Relaxed point defects in LaSr2Cu2O7 (I4/mmm)

Each is one defect in a periodic cell, named by the atoms that it adds and removes. Nearby atoms may have rearranged, and its site needn't be the most stable one. Unless it was free, the lattice is the bulk crystal's, which may come from another functional.

One O vacancy (Cu16La8O55Sr16), relaxed in r2SCAN:
95
Lattice="7.6734 7.6734 0 -1.9185 -9.5915 10.0052 -1.9185 -9.5915 -10.0052" pbc="T T T"
Cu 1.921 -5.763 -8.043
Cu 5.747 -1.876 -8.041
Sr 3.836 -3.832 -6.372
Sr 0.086 -7.668 -6.304
O 5.748 -1.798 -6.172
O 1.929 -5.763 -6.13
O -0.01 -11.494 -3.922
O 0.01 -7.68 -3.892
O 3.841 -7.633 -3.92
O 3.841 -3.86 -3.911
O -0.005 -3.813 -3.911
O 3.827 0.007 -3.892
Sr -1.922 -13.428 -3.652
Sr 1.921 -9.595 -3.659
Sr 5.753 -1.912 -3.653
Sr 5.757 1.912 -3.653
Sr 1.936 -5.748 -3.638
Sr 1.9 -1.925 -3.638
Cu -0.006 -11.514 -1.973
Cu 0 -7.668 -1.962
Cu 3.84 -7.685 -1.966
Cu -0.002 -3.828 -1.961
Cu 3.838 -3.845 -1.961
Cu 3.836 -0.005 -1.962
O 0 -13.428 -1.854
O 3.836 -9.592 -1.928
O 0.001 -5.75 -1.857
O 3.835 -1.923 -1.857
O -1.915 -15.34 -1.835
O -1.92 -11.52 -1.823
O 1.914 -11.516 -1.835
O -0.006 -9.594 -1.818
O 1.921 -7.667 -1.827
O 1.918 -3.837 -1.816
O 1.915 -0.006 -1.826
O 5.755 0 -1.826
O 3.842 1.921 -1.818
O 5.757 3.847 -1.823
O 3.84 -5.777 -1.746
O -0.003 -1.896 -1.746
La 1.85 -9.593 -0.071
La 1.986 1.919 -0.071
O -0.002 -15.302 0.039
La -1.9 -13.424 -0.007
La 1.9 -13.433 -0.007
O 0.001 -11.554 0.039
O 0.011 -7.637 0.034
La 1.907 -5.754 -0.006
O 0.001 -3.904 0.037
O 3.835 -3.769 0.037
La 1.929 -1.919 -0.006
La 5.73 -1.917 -0.007
O 3.825 -0.037 0.034
La 5.78 1.917 -0.007
O 3.828 -11.266 0.114
O 3.845 -7.917 0.115
O -1.976 -15.46 1.849
O -1.917 -11.515 1.833
O 1.975 -11.397 1.848
O -0.049 -9.581 1.808
O 2 -7.818 1.85
O 3.837 -5.693 1.796
O 1.918 -3.837 1.822
O 0 -1.981 1.797
O 5.755 0 1.835
O 1.836 0.145 1.85
O 3.885 1.908 1.808
O 5.754 3.842 1.833
O 0 -13.428 1.864
O 0.04 -5.775 1.86
Cu 0.004 -3.845 1.945
Cu 3.833 -3.828 1.945
O 3.796 -1.898 1.86
Cu -0.003 -11.502 1.962
Cu 0.002 -7.691 1.96
Cu 3.844 -7.715 1.965
Cu 3.835 0.017 1.96
Sr -1.918 -13.433 3.633
Sr 1.932 -5.766 3.628
Sr 1.905 -1.908 3.628
Sr 5.732 -1.922 3.636
Sr 5.777 1.922 3.636
Sr 1.832 -9.597 3.702
O 3.843 -7.793 3.833
O -0.011 -11.502 3.876
O -0.008 -7.697 3.874
O 3.828 -3.858 3.861
O 0.009 -3.815 3.861
O 3.844 0.023 3.874
O -1.923 -9.631 6.085
O 1.927 -5.771 6.083
Sr -0.003 -7.67 6.346
Sr 3.84 -3.837 6.353
Cu 1.924 -5.751 8.032
Cu 5.751 -1.907 8.039
